Relaxed structures from a DFT study of the aqueous cleavage of the Ge-O bond of GeCl2(OH)-OGeH3 (a cluster model of GeO2) by HF with H3O⁺; 3 further explicit waters, its parts already together

They can include metastable forms and fragments. Learned potentials proposed many of the starting structures.

The reactants' complex (2 Cl, 1 F, 2 Ge, 14 H and 6 O atoms, charge +1, singlet), relaxed in B3LYP-D4 in a continuum of water:
25
pbc="F F F"
O -0.055 -1.546 0.667
Ge 1.639 -1.595 0.175
Cl 2.887 -2.241 1.814
Cl 1.747 -3.075 -1.382
O 2.158 -0.015 -0.386
Ge 3.812 0.62 -0.958
F -1.243 0.989 -2.134
O -2.055 -0.967 -1.025
O -3.564 0.051 0.896
O 0.189 1.732 -0.325
O -1.024 0.706 1.753
H -0.292 -0.755 1.227
H 3.459 2.046 -1.381
H 4.231 -0.3 -2.109
H 4.733 0.533 0.263
H -1.702 -0.093 -1.567
H 0.99 1.124 -0.369
H -2.714 -0.629 -0.345
H -1.279 -1.295 -0.487
H -4.089 -0.576 1.42
H -4.183 0.752 0.634
H -0.301 1.451 0.515
H -0.432 1.455 -1.139
H -0.926 1.06 2.65
H -1.988 0.569 1.595

The products' complex (2 Cl, 1 F, 2 Ge, 14 H and 6 O atoms, charge +1, singlet), relaxed in B3LYP-D4 in a continuum of water:
25
pbc="F F F"
O -0.749 1.198 -0.385
Ge -0.859 0.497 -2.253
Cl 0.592 2.015 -2.836
Cl -2.966 1.057 -2.27
O 1.546 0.93 0.812
Ge 3.1 0.681 -0.178
F -0.943 -0.192 -3.941
O -0.318 -1.086 -1.59
O -2.615 0.147 1.265
O -1.065 -1.922 0.749
O 0.944 -1.365 2.152
H 0.149 1.076 0.078
H 4.163 0.22 0.827
H 2.681 -0.401 -1.171
H 3.428 2.031 -0.824
H -0.257 -1.755 -2.294
H -1.756 -1.24 1.009
H 0.721 -1.189 3.08
H -0.775 -1.649 -0.186
H -2.614 0.474 2.18
H -3.544 0.16 0.981
H -1.455 0.862 0.233
H -0.24 -1.736 1.371
H 1.202 -0.49 1.763
H 1.629 1.677 1.429

An intermediate (2 Cl, 1 F, 2 Ge, 14 H and 6 O atoms, charge +1, singlet), relaxed in B3LYP-D4 in a continuum of water:
25
pbc="F F F"
O 1.821 -1.129 0.833
Ge 0.339 -2.004 0.247
Cl -0.083 -4.068 0.869
Cl 1.539 -2.719 -1.633
O -0.89 -1.143 -0.734
Ge -1.625 -1.634 -2.361
F -0.482 -1.4 1.8
O -0.749 1.17 2.341
O 0.975 2.441 -0.906
O 1.668 1.365 1.399
O -1.308 1.305 -0.203
H 2.569 -1.286 0.232
H -0.718 -1.068 -3.458
H -2.991 -0.938 -2.3
H -1.717 -3.162 -2.36
H -1.179 1.511 3.141
H 0.788 1.424 1.895
H -0.765 0.184 2.376
H -1.239 1.379 0.801
H 1.408 2.078 -1.698
H 1.014 3.408 -1
H 1.773 0.363 1.18
H 1.513 1.829 0.517
H -1.159 0.3 -0.415
H -0.504 1.791 -0.566

An intermediate (2 Cl, 1 F, 2 Ge, 14 H and 6 O atoms, charge +1, singlet), relaxed in B3LYP-D4 in a continuum of water:
25
pbc="F F F"
O 0.978 0.183 1.411
Ge 0.224 -1.358 0.86
Cl 1.093 -3.275 1.421
Cl -1.572 -1.393 -0.385
O 1.363 -1.291 -0.742
Ge 2.02 -2.658 -1.855
F -0.813 -1.317 2.384
O -2.548 0.796 2.619
O 1.083 0.942 -1.966
O -0.745 2.141 1.435
O -1.215 2.289 -1.121
H 1.765 0.412 0.887
H 3.274 -3.161 -1.142
H 2.288 -1.892 -3.151
H 0.885 -3.678 -1.942
H -2.708 1.065 3.538
H -1.535 1.68 1.924
H -2.047 -0.047 2.672
H -2.039 1.847 -1.388
H 0.251 1.407 -1.713
H 1.032 0.825 -2.927
H -0.003 1.453 1.456
H -0.991 2.244 0.455
H 1.241 -0.405 -1.254
H -1.282 3.191 -1.477
